Relaxed surfaces of SrZr2N3 (Pnma)

Miller indices refer to the conventional cell with roughly a = 6.8 Å, b = 4.7 Å, c = 10.0 Å. A slab's termination, or an adsorbate's site, needn't be the most stable one. Unless it was free, the lattice is the bulk crystal's, which may come from another functional.

A (101) slab (24 N, 8 Sr and 16 Zr atoms), relaxed in r2SCAN with the first 18 atoms held:
48
Lattice="4.7174 0 0 0 12.2535 0 0 0 26.3476" pbc="T T F"
N 1.179 7.678 10.968
Zr 1.179 9.946 11.47
N 3.538 9.886 11.482
N 1.179 12.218 11.676
Sr 3.538 0.124 12.122
N 3.538 2.612 12.504
Zr 1.179 2.759 12.486
N 1.179 4.739 12.611
Sr 3.538 5.099 12.917
Sr 1.179 7.154 13.43
N 3.538 7.515 13.737
N 1.179 9.641 13.844
Zr 3.538 9.494 13.861
Sr 1.179 12.13 14.226
N 3.538 0.035 14.671
Zr 3.538 2.307 14.877
N 1.179 2.368 14.866
N 3.538 4.575 15.38
Sr 1.179 3.322 7.504
N 3.538 3.611 8.11
Sr 1.179 8.284 8.138
Zr 3.538 5.594 8.348
N 1.179 5.681 8.335
N 3.538 8.408 8.881
N 1.179 10.621 9.278
Zr 3.538 10.514 9.418
N 3.538 0.599 9.623
Zr 1.179 0.495 9.799
Zr 3.538 2.796 10.069
N 1.179 2.789 10.17
N 3.538 5.494 10.393
Zr 1.179 5.496 10.467
Zr 3.538 7.757 10.816
Zr 1.179 4.497 15.531
Zr 3.538 6.758 15.88
N 1.179 6.759 15.955
N 3.538 9.465 16.177
Zr 1.179 9.457 16.278
Zr 3.538 11.759 16.549
N 1.179 11.655 16.725
Zr 1.179 1.74 16.93
N 3.538 1.632 17.07
N 1.179 3.846 17.467
N 3.538 6.572 18.012
Zr 1.179 6.659 18
Sr 3.538 3.97 18.209
N 1.179 8.642 18.238
Sr 3.538 8.931 18.844

A (010) slab (36 N, 12 Sr and 24 Zr atoms), relaxed in r2SCAN:
72
Lattice="6.9644 0 0 0 10.082 0 0 0 27.1936" pbc="T T F"
Sr 2.574 5.738 7.279
Sr 6.056 9.385 7.279
N 1.294 0.689 7.577
N 4.776 4.352 7.577
N 4.372 7.518 7.832
N 0.89 7.605 7.832
N 4.333 1.164 7.872
Zr 2.49 2.266 7.884
Zr 5.972 2.775 7.884
N 0.851 3.877 7.872
Zr 6.02 6.106 7.95
Zr 2.538 9.017 7.95
Sr 0.753 0.685 10.043
N 2.505 2.504 10.029
N 5.987 2.537 10.029
Sr 4.235 4.356 10.043
N 2.244 5.824 9.95
N 5.726 9.299 9.95
Zr 4.334 0.871 10.052
Zr 0.852 4.17 10.052
N 6.187 6.024 10.072
Zr 0.997 7.416 10.097
Zr 4.479 7.706 10.097
N 2.705 9.099 10.072
N 1.241 0.815 12.412
N 4.234 1.011 12.39
N 0.751 4.03 12.39
N 4.724 4.226 12.412
Sr 2.678 5.735 12.405
Zr 6.167 6.011 12.387
Zr 2.684 9.112 12.387
Sr 6.16 9.388 12.405
Zr 2.485 2.36 12.451
Zr 5.967 2.681 12.451
N 0.941 7.562 12.467
N 4.423 7.561 12.467
N 2.541 2.521 14.727
N 6.023 2.52 14.727
Zr 0.997 7.401 14.742
Zr 4.48 7.722 14.742
Sr 0.805 0.694 14.789
Zr 4.28 0.97 14.806
Zr 0.798 4.071 14.806
Sr 4.287 4.347 14.789
N 2.241 5.856 14.782
N 6.213 6.052 14.803
N 2.731 9.071 14.803
N 5.723 9.267 14.782
N 4.259 0.983 17.121
Zr 2.485 2.375 17.096
Zr 5.967 2.666 17.096
N 0.777 4.058 17.121
Zr 6.113 5.912 17.141
Zr 2.631 9.211 17.141
N 1.238 0.783 17.243
N 4.721 4.258 17.243
Sr 2.729 5.726 17.151
N 0.977 7.545 17.165
N 4.46 7.578 17.165
Sr 6.212 9.397 17.151
Zr 4.427 1.065 19.244
Zr 0.944 3.976 19.244
N 6.113 6.205 19.321
Zr 0.992 7.307 19.31
Zr 4.474 7.816 19.31
N 2.631 8.918 19.321
N 6.075 2.477 19.361
N 2.592 2.564 19.361
N 2.188 5.73 19.617
N 5.671 9.393 19.617
Sr 0.908 0.697 19.915
Sr 4.391 4.344 19.915

A (203) slab (60 N, 20 Sr and 40 Zr atoms), relaxed in r2SCAN with the first 48 atoms held:
120
Lattice="4.7174 0 0 0 29.0363 0 0 0 27.7981" pbc="T T F"
N 1.179 23.695 12.438
N 1.179 28.559 12.412
Sr 1.179 7.087 12.536
N 3.538 16.734 12.497
Zr 3.538 19.145 12.497
Zr 1.179 16.713 12.555
N 1.179 19.104 12.639
Sr 3.538 28.974 12.641
Sr 1.179 2.053 12.739
Zr 3.538 4.432 12.699
N 1.179 4.572 12.653
Zr 3.538 9.599 12.695
N 1.179 9.657 12.672
N 3.538 11.922 12.741
Zr 1.179 21.427 12.684
N 3.538 21.37 12.708
N 3.538 26.454 12.726
Zr 1.179 26.595 12.68
Zr 3.538 14.314 12.825
Sr 3.538 23.939 12.844
N 3.538 7.332 12.942
Zr 1.179 11.881 12.883
N 1.179 14.293 12.883
N 3.538 2.467 12.968
N 1.179 16.547 14.83
N 3.538 4.721 14.915
Zr 3.538 7.133 14.915
N 1.179 11.682 14.856
Zr 1.179 4.7 14.973
Sr 1.179 24.111 14.955
N 1.179 7.092 15.057
Zr 1.179 9.414 15.103
N 3.538 9.357 15.126
N 3.538 14.441 15.145
Zr 1.179 14.582 15.099
Sr 3.538 16.961 15.06
Zr 3.538 21.456 15.118
N 1.179 21.596 15.072
Zr 3.538 26.623 15.114
N 1.179 26.68 15.091
Zr 3.538 2.301 15.243
Sr 1.179 19.077 15.157
N 3.538 28.946 15.159
N 1.179 2.28 15.301
Sr 3.538 11.926 15.262
Zr 1.179 28.905 15.301
N 3.538 19.491 15.386
N 3.538 24.355 15.36
Sr 1.179 2.073 7.328
Sr 1.179 26.13 7.678
N 3.538 2.311 8.024
N 1.179 4.555 7.996
N 3.538 6.839 7.951
N 1.179 28.6 8.022
Zr 3.538 4.507 8.144
Zr 1.179 6.772 8.122
Zr 3.538 28.528 8.051
Zr 3.538 8.924 8.198
N 1.179 9 8.18
N 3.538 26.536 8.209
Sr 1.179 19.148 9.784
Zr 3.538 2.078 10.046
Sr 1.179 14.246 9.97
N 1.179 6.556 10.074
Sr 3.538 12.047 10.073
N 3.538 28.812 10.081
N 1.179 2.028 10.189
N 3.538 9.418 10.25
Zr 1.179 28.82 10.156
Zr 1.179 4.336 10.278
N 3.538 4.319 10.26
Zr 1.179 9.686 10.318
N 3.538 23.896 10.301
Zr 3.538 26.159 10.298
N 1.179 16.674 10.436
N 1.179 21.658 10.407
N 1.179 26.174 10.402
Sr 3.538 6.856 10.521
N 1.179 11.638 10.454
Zr 3.538 16.563 10.463
N 3.538 19.387 10.466
Zr 1.179 23.843 10.493
N 3.538 14.561 10.603
Zr 3.538 21.575 10.566
N 1.179 4.452 17.195
Zr 1.179 26.475 17.232
Zr 1.179 2.451 17.336
N 3.538 7.376 17.344
Sr 1.179 12.158 17.277
Zr 3.538 24.207 17.305
N 1.179 28.663 17.332
N 3.538 2.34 17.363
N 3.538 21.876 17.396
N 3.538 26.393 17.391
Zr 3.538 9.328 17.48
N 1.179 9.596 17.548
N 1.179 14.695 17.538
Zr 3.538 14.678 17.52
Zr 1.179 21.891 17.5
N 1.179 24.154 17.497
N 3.538 16.986 17.609
Zr 3.538 19.23 17.642
Sr 1.179 6.967 17.725
N 3.538 12.458 17.724
N 1.179 19.238 17.717
Sr 3.538 4.768 17.828
Zr 1.179 16.936 17.752
Sr 3.538 28.903 18.014
N 3.538 10.014 19.618
Zr 1.179 10.09 19.6
N 1.179 21.514 19.589
Zr 3.538 12.242 19.676
Zr 1.179 14.507 19.654
Zr 1.179 19.522 19.747
N 1.179 12.175 19.847
N 3.538 14.458 19.802
N 1.179 16.703 19.774
N 3.538 19.45 19.776
Sr 3.538 21.921 20.12
Sr 3.538 16.941 20.47

A (102) slab (36 N, 12 Sr and 24 Zr atoms), relaxed in r2SCAN with the first 27 atoms held:
72
Lattice="4.7174 0 0 0 17.1947 0 0 0 27.458" pbc="T T F"
Zr 3.538 7.429 11.531
N 1.179 7.416 11.591
N 3.538 5.049 11.784
Zr 1.179 5.028 11.93
N 1.179 2.796 12.034
Zr 3.538 2.743 12.065
Sr 1.179 0.234 12.261
N 3.538 0.533 12.628
N 1.179 14.955 12.731
Zr 3.538 14.822 12.796
N 1.179 9.922 13.202
Sr 1.179 12.472 13.169
N 3.538 12.915 13.338
Sr 3.538 10.364 13.371
Zr 1.179 8.014 13.744
N 3.538 7.881 13.809
N 1.179 5.109 13.911
Sr 3.538 5.408 14.279
N 3.538 2.845 14.505
Zr 1.179 2.898 14.475
Zr 3.538 0.613 14.61
N 1.179 0.593 14.756
N 3.538 15.42 14.949
Zr 1.179 15.408 15.009
Zr 3.538 13.07 15.614
N 1.179 13.058 15.675
N 3.538 10.691 15.867
N 3.538 16.054 7.465
Zr 1.179 16.254 7.626
Sr 1.179 11.709 7.805
N 1.179 14.325 8.311
Zr 3.538 14.176 8.369
N 3.538 11.943 8.505
Sr 1.179 6.985 8.809
Zr 3.538 9.376 8.92
N 1.179 9.457 8.886
Sr 3.538 4.724 9.116
N 1.179 0.216 9.232
N 3.538 7.375 9.332
N 1.179 4.396 9.483
Zr 1.179 2.476 9.917
Sr 3.538 17.139 9.858
N 3.538 2.4 10.034
Zr 1.179 14.23 10.533
N 3.538 14.439 10.476
Zr 3.538 12.123 10.594
N 1.179 12.116 10.701
N 3.538 9.805 10.918
Zr 1.179 9.855 10.976
Zr 1.179 10.715 16.024
N 1.179 8.459 16.101
Zr 3.538 8.55 16.079
Sr 1.179 5.914 16.266
N 1.179 3.439 16.788
Zr 3.538 3.405 16.786
N 3.538 5.775 16.757
N 1.179 15.482 17.257
Sr 1.179 0.909 17.426
N 3.538 1.446 17.747
N 3.538 13.406 17.717
Zr 1.179 13.503 17.665
Sr 3.538 15.854 17.84
N 1.179 10.778 18.061
Zr 1.179 8.509 18.225
N 3.538 8.47 18.319
Zr 3.538 6.286 18.658
Sr 3.538 11.045 18.723
N 1.179 6.364 18.83
Zr 1.179 4.056 18.877
N 3.538 4.07 19.061
Zr 3.538 2.141 19.638
N 1.179 2.171 19.802
